Relaxed surfaces of BaMnO3 (P-6m2)

Miller indices refer to the conventional cell with roughly a = 5.7 Å, c = 13.9 Å. A slab's termination, or an adsorbate's site, needn't be the most stable one. Unless it was free, the lattice is the bulk crystal's, which may come from another functional.

A (10-10) slab (18 Ba, 18 Mn and 54 O atoms), relaxed in r2SCAN with the first 30 atoms held:
90
Lattice="5.662 0 0 0 13.9546 0 0 0 29.5873" pbc="T T F"
O 1.226 6.977 12.803
O 4.436 6.977 12.803
Ba 0 2.289 13.511
Mn 0 5.712 13.511
Mn 0 8.242 13.511
Ba 0 11.666 13.511
O 2.831 2.422 13.703
O 2.831 11.533 13.703
O 1.413 4.679 14.327
O 4.25 4.679 14.327
O 1.413 9.275 14.327
O 4.25 9.275 14.327
O 1.564 0 14.414
O 4.098 0 14.414
O 0 6.977 14.927
Mn 2.831 1.215 15.146
Mn 2.831 3.683 15.146
Ba 2.831 6.977 15.146
Mn 2.831 10.272 15.146
Mn 2.831 12.739 15.146
O 1.581 2.422 15.867
O 4.081 2.422 15.867
O 1.581 11.533 15.867
O 4.081 11.533 15.867
O 2.831 0 16.609
Ba 0 0 16.78
Ba 0 4.661 16.78
O 2.831 4.679 16.784
Ba 0 9.293 16.78
O 2.831 9.275 16.784
O 1.649 6.977 8.118
O 4.013 6.977 8.118
Ba 2.831 2.267 8.743
Ba 2.831 11.687 8.743
O 0 2.435 8.791
O 0 11.518 8.792
Mn 2.831 5.782 8.864
Mn 2.831 8.171 8.864
O 1.478 4.625 9.441
O 4.184 4.625 9.441
O 1.478 9.328 9.44
O 4.184 9.328 9.44
O 1.306 -0.001 9.492
O 4.356 -0.001 9.492
Mn 0 1.196 10.189
Mn 0 3.678 10.188
Ba 0 6.977 10.204
O 2.831 6.976 10.247
Mn 0 10.276 10.188
Mn 0 12.757 10.189
O 1.256 2.4 10.934
O 4.406 2.4 10.934
O 1.256 11.553 10.934
O 4.406 11.553 10.934
O 0 -0.001 11.677
Ba 2.831 0 11.888
Ba 2.831 4.595 11.944
O 0 4.674 11.88
O 0 9.28 11.88
Ba 2.831 9.359 11.944
O 1.6 6.978 17.715
O 4.062 6.978 17.715
Ba 2.831 2.264 18.385
Mn 2.831 5.706 18.406
Mn 2.831 8.25 18.406
Ba 2.831 11.691 18.384
O 0 2.347 18.616
O 0 11.609 18.616
O 1.452 4.654 19.195
O 4.21 4.654 19.195
O 1.452 9.303 19.196
O 4.21 9.303 19.196
O 1.279 0.001 19.401
O 4.383 0.001 19.401
O 2.831 6.978 19.888
Ba 0 6.978 19.96
Mn 0 1.232 20.127
Mn 0 3.691 20.085
Mn 0 10.265 20.085
Mn 0 12.724 20.127
O 1.282 2.443 20.807
O 4.38 2.443 20.807
O 1.283 11.514 20.807
O 4.38 11.514 20.807
Ba 2.831 4.459 21.489
O 0 4.808 21.489
O 0 9.149 21.49
Ba 2.831 9.496 21.488
Ba 2.831 13.952 21.524
O 0 0.001 21.567

A (11-20) slab (24 Ba, 24 Mn and 72 O atoms), relaxed in r2SCAN:
120
Lattice="9.807 0 0 0 13.9546 0 0 0 27.13" pbc="T T F"
O 2.455 0.024 8.102
O 0.936 11.479 8.138
O 0.89 2.515 8.201
O 7.3 4.527 8.238
O 2.495 9.114 8.246
O 8.89 6.959 8.255
Mn 1.68 1.194 9.231
O 0.203 0.004 9.303
Ba 8.316 2.348 9.28
Mn 8.124 5.639 9.293
Ba 1.485 7.027 9.312
Mn 1.656 10.249 9.287
Mn 1.658 12.719 9.282
O 3.064 2.511 9.373
Ba 5.005 4.65 9.41
O 6.762 6.992 9.407
Ba 4.752 9.284 9.394
O 9.731 9.292 9.41
O 3.119 11.519 9.381
Ba 8.437 11.67 9.372
Ba 4.682 13.867 9.397
Mn 1.497 3.582 9.549
O 0.005 4.671 9.468
Mn 8.283 8.111 9.537
O 2.415 0.026 10.593
O 7.304 9.337 10.613
O 0.887 11.634 10.635
O 7.258 0.004 10.732
O 0.879 2.378 10.701
O 2.457 4.76 10.665
O 5.838 2.447 10.808
O 8.947 7.044 10.767
O 5.82 11.541 10.771
O 7.341 4.726 10.868
O 3.952 7.005 10.876
O 2.44 9.31 10.894
Mn 6.546 12.747 12.036
Ba 0.069 -0.001 12.132
O 5.078 -0.001 12.053
Mn 6.548 1.218 12.052
O 7.984 2.423 12.105
O 4.877 4.664 12.107
Mn 3.252 5.725 12.116
O 1.846 6.992 12.15
O 4.902 9.291 12.114
Mn 6.537 10.284 12.069
O 7.988 11.543 12.055
Ba 3.267 2.266 12.183
Mn 6.543 3.676 12.152
Ba 9.759 4.744 12.216
Ba 6.524 6.986 12.178
Mn 3.251 8.252 12.167
Ba 0.036 9.368 12.197
Ba 3.22 11.676 12.178
O 5.807 2.355 13.339
O 5.825 11.563 13.301
O 7.292 13.947 13.296
O 3.982 6.942 13.359
O 2.418 4.641 13.494
O 7.373 9.279 13.478
O 7.321 4.641 13.636
O 2.47 9.279 13.652
O 0.904 2.355 13.791
O 8.885 6.942 13.772
O 0.921 11.563 13.829
O 2.389 13.947 13.834
Ba 8.171 2.266 14.947
Ba 4.856 4.744 14.914
Ba 4.939 9.368 14.933
Ba 4.973 -0.001 14.998
O 3.08 2.423 15.026
Mn 1.639 3.676 14.978
O 9.781 4.664 15.023
Mn 8.156 5.725 15.014
Ba 1.621 6.986 14.952
O 6.75 6.992 14.98
Mn 8.154 8.252 14.963
O 9.805 9.291 15.016
Ba 8.123 11.676 14.952
O 0.174 -0.001 15.077
Mn 1.644 1.218 15.078
Mn 1.634 10.284 15.061
O 3.084 11.543 15.075
Mn 1.643 12.747 15.094
O 7.343 9.31 16.236
O 0.934 2.447 16.322
O 2.437 4.726 16.262
O 8.856 7.005 16.254
O 2.355 0.004 16.398
O 5.782 2.378 16.429
O 4.044 7.044 16.363
O 0.917 11.541 16.359
O 7.318 0.026 16.537
O 7.361 4.76 16.465
O 2.401 9.337 16.517
O 5.791 11.634 16.495
Mn 6.401 3.582 17.581
Mn 3.379 8.111 17.593
Ba 0.102 4.65 17.72
O 4.909 4.671 17.662
O 1.858 6.992 17.723
O 4.828 9.292 17.72
Ba 9.655 9.284 17.736
O 8.023 11.519 17.749
Ba 9.585 13.867 17.733
O 5.107 0.004 17.827
O 7.967 2.511 17.757
Mn 3.221 5.639 17.837
Ba 6.388 7.027 17.818
Mn 6.559 10.249 17.843
Ba 3.534 11.67 17.758
Mn 6.562 12.719 17.848
Mn 6.584 1.194 17.899
Ba 3.413 2.348 17.85
O 5.793 2.515 18.929
O 2.397 4.527 18.892
O 3.986 6.959 18.875
O 7.398 9.114 18.884
O 7.359 0.024 19.028
O 5.84 11.479 18.993

A (10-11) slab (18 Ba, 18 Mn and 54 O atoms), relaxed in r2SCAN with the first 36 atoms held:
90
Lattice="5.662 0 0 2.831 14.791 0 0 0 29.6894" pbc="T T F"
O 5.662 3.946 12.331
Ba 2.831 3.873 12.537
O 1.413 6.313 12.526
O 4.25 6.313 12.526
Ba 5.662 8.838 12.549
O 2.831 8.65 12.686
Ba 5.662 1.147 13.311
O 2.831 1.162 13.321
Mn 2.831 6.982 13.629
Ba 5.662 13.157 14.067
O 4.098 10.699 14.16
O 7.226 10.699 14.16
O 2.831 13.219 14.291
Mn 2.831 9.31 14.447
O 1.581 7.932 14.728
O 4.081 7.932 14.728
O 2.831 5.498 14.844
Ba 5.662 5.516 14.847
O 1.605 3.024 14.953
O 4.057 3.024 14.953
Mn 2.831 1.596 15.202
Mn 2.831 11.603 15.253
O 1.418 0.351 15.629
O 4.244 0.351 15.629
Mn 2.831 3.983 16.04
Mn 2.831 13.93 16.071
O 2.831 9.971 16.231
O 4.081 12.501 16.334
O 7.243 12.501 16.334
Ba 5.662 9.914 16.392
O 2.831 2.32 16.957
Ba 5.662 2.248 17.163
O 1.418 4.687 17.152
O 4.244 4.687 17.152
Ba 2.831 7.213 17.175
O 5.662 7.024 17.312
O 5.612 10.134 8.033
Ba 2.889 10.433 8.055
O 4.024 8.008 8.17
O 5.663 2.564 8.826
Ba 2.84 2.936 8.915
Mn 5.351 8.587 9.124
O 7.008 12.312 9.431
Ba 0.027 0.004 9.514
O 4.426 12.32 9.451
O 2.853 0.137 9.612
Mn 5.751 10.948 9.724
O 6.958 9.533 10.014
O 4.386 9.667 10.192
O 1.238 4.634 10.293
O 4.405 4.615 10.305
Ba 2.763 7.042 10.272
O 5.621 7.145 10.257
Mn 5.664 3.197 10.52
Mn 5.694 13.237 10.504
O 1.443 1.971 11.028
O 4.232 1.978 11.035
Mn 2.847 0.756 11.43
Mn 5.641 5.566 11.393
O 5.742 11.637 11.512
O 4.436 14.097 11.631
O 6.943 14.126 11.636
Ba 2.86 11.574 11.77
Ba 5.662 14.375 17.895
O 2.864 14.296 17.968
Mn 5.647 5.367 18.268
Ba 2.836 11.586 18.705
O 6.944 9.042 18.822
O 4.379 9.05 18.819
O 5.666 11.604 18.808
Mn 5.658 7.647 19.12
O 4.382 6.308 19.342
O 5.643 3.831 19.411
O 1.253 6.293 19.359
O 4.377 1.304 19.478
Ba 2.795 4.062 19.454
O 1.241 1.415 19.626
Mn 5.659 9.944 19.921
Mn 2.888 14.749 19.89
O 4.32 13.581 20.3
O 7.023 13.557 20.306
Mn 5.365 2.366 20.522
Mn 5.682 12.286 20.459
O 5.657 8.372 20.882
Ba 2.833 8.543 20.938
O 4.428 10.931 20.882
O 6.904 10.929 20.878
O 4.076 2.997 21.506
O 5.596 0.794 21.573
Ba 2.849 0.7 21.696

A (20-21) slab (30 Ba, 30 Mn and 90 O atoms, net moment 0.5 μB), relaxed in r2SCAN with the first 69 atoms held:
150
Lattice="5.662 0 0 2.831 28.3366 0 0 0 29.8879" pbc="T T F"
O 1.413 3.336 12.324
O 4.25 3.336 12.324
Ba 2.831 17.487 12.322
O 5.662 17.504 12.329
Mn 5.662 28.119 12.531
O 4.412 24.413 12.612
O 6.912 24.413 12.612
Ba 5.662 10.358 12.73
O 2.831 10.195 12.895
Mn 2.831 2.213 12.958
O 1.413 7.863 13.119
O 4.25 7.863 13.119
Ba 2.831 22.048 13.124
O 5.662 22.03 13.124
O 5.662 5.496 13.313
O 1.581 0.846 13.45
O 4.081 0.846 13.45
Ba 2.831 5.458 13.528
Ba 5.662 14.867 13.522
O 4.436 19.607 13.636
O 6.888 19.607 13.636
O 2.831 14.965 13.733
O 5.662 26.669 13.762
Ba 2.831 26.64 13.931
O 1.564 12.456 14.015
O 4.098 12.456 14.015
Mn 2.831 8.703 14.098
Mn 5.662 18.239 14.114
Mn 2.831 11.133 14.525
Mn 5.662 20.73 14.552
O 2.831 2.911 14.744
Ba 5.662 2.894 14.737
O 4.25 17.08 14.739
O 7.075 17.08 14.739
Mn 2.831 13.527 14.946
O 1.581 9.82 15.027
O 4.081 9.82 15.027
Ba 5.662 24.102 15.144
O 2.831 23.939 15.31
Mn 2.831 15.957 15.373
O 2.831 7.438 15.539
Ba 5.662 7.456 15.539
O 4.25 21.607 15.534
O 7.075 21.607 15.534
O 5.662 19.24 15.727
Ba 2.831 0.275 15.936
O 1.581 14.59 15.865
O 4.081 14.59 15.865
Ba 2.831 19.202 15.943
O 5.662 0.372 16.148
O 1.605 5.015 16.051
O 4.057 5.015 16.051
O 2.831 12.077 16.177
Ba 5.662 12.047 16.345
O 4.098 26.2 16.43
O 7.226 26.2 16.43
Mn 2.831 3.646 16.529
Mn 2.831 22.447 16.513
Mn 2.831 24.877 16.94
Mn 2.831 6.138 16.967
O 1.418 2.488 17.153
O 4.244 2.488 17.153
Ba 5.662 16.638 17.152
O 2.831 16.655 17.158
O 4.081 23.564 17.442
O 7.243 23.564 17.442
Mn 2.831 27.271 17.36
Ba 2.831 9.51 17.559
O 5.662 9.346 17.725
Ba 2.831 11.022 8.055
O 5.662 10.972 8.079
O 1.362 8.783 8.508
O 4.3 8.783 8.508
Ba 2.831 15.594 8.805
O 5.662 15.834 8.878
O 4.013 20.445 8.979
O 7.311 20.445 8.979
Mn 5.662 9.437 9.188
O 4.359 13.314 9.164
O 6.965 13.314 9.164
Mn 2.831 19.11 9.507
Mn 5.662 11.962 9.66
O 4.181 17.904 9.885
O 7.143 17.904 9.885
Mn 2.831 21.472 9.912
Mn 5.662 14.342 10.047
O 1.262 10.734 10.229
O 4.4 10.734 10.229
Mn 5.662 16.788 10.454
O 5.662 24.788 10.491
Ba 2.831 24.953 10.469
Ba 2.831 8.046 10.618
O 4.186 22.512 10.722
O 7.138 22.512 10.722
O 5.662 8.335 10.808
O 4.41 15.459 10.987
O 6.914 15.459 10.987
Ba 5.662 20.048 11.007
O 2.831 20.062 11.075
O 1.204 5.839 11.25
O 4.458 5.839 11.25
Ba 5.662 1.123 11.264
O 5.662 12.961 11.327
O 2.831 1.223 11.359
Ba 2.831 12.753 11.459
Mn 5.662 23.308 11.624
O 4.357 27.051 11.626
O 6.967 27.051 11.626
Mn 5.662 4.563 11.838
Mn 5.662 7.027 12.063
Mn 5.662 25.749 12.09
Mn 5.662 1.364 17.839
Ba 5.662 21.295 17.761
O 1.449 7.029 17.955
O 4.213 7.029 17.955
O 2.831 21.168 17.955
O 2.831 4.637 18.216
Ba 5.662 4.605 18.278
Ba 2.831 13.968 18.288
O 4.116 28.315 18.293
O 7.208 28.315 18.293
O 2.831 25.811 18.565
Ba 5.662 25.862 18.56
O 5.662 14.142 18.66
O 4.136 18.807 18.694
O 7.188 18.807 18.694
O 1.27 11.62 18.929
O 4.392 11.62 18.929
Mn 5.662 7.812 18.965
Mn 2.831 17.334 18.995
Ba 2.831 1.866 19.345
Mn 2.831 19.898 19.305
O 5.662 2.188 19.439
Mn 5.662 10.239 19.403
O 4.219 16.314 19.771
O 7.105 16.314 19.771
O 1.285 8.958 19.892
O 4.377 8.958 19.892
Mn 5.662 12.681 19.885
O 5.662 6.495 20.184
Ba 2.831 6.796 20.212
Mn 5.662 15.119 20.353
O 4.388 13.754 20.799
O 6.936 13.754 20.799
Ba 5.662 18.32 20.874
Ba 2.831 11.094 20.991
O 5.662 11.209 21.049
O 2.831 19.526 20.99
Ba 2.831 15.45 21.907
O 5.662 15.991 21.966
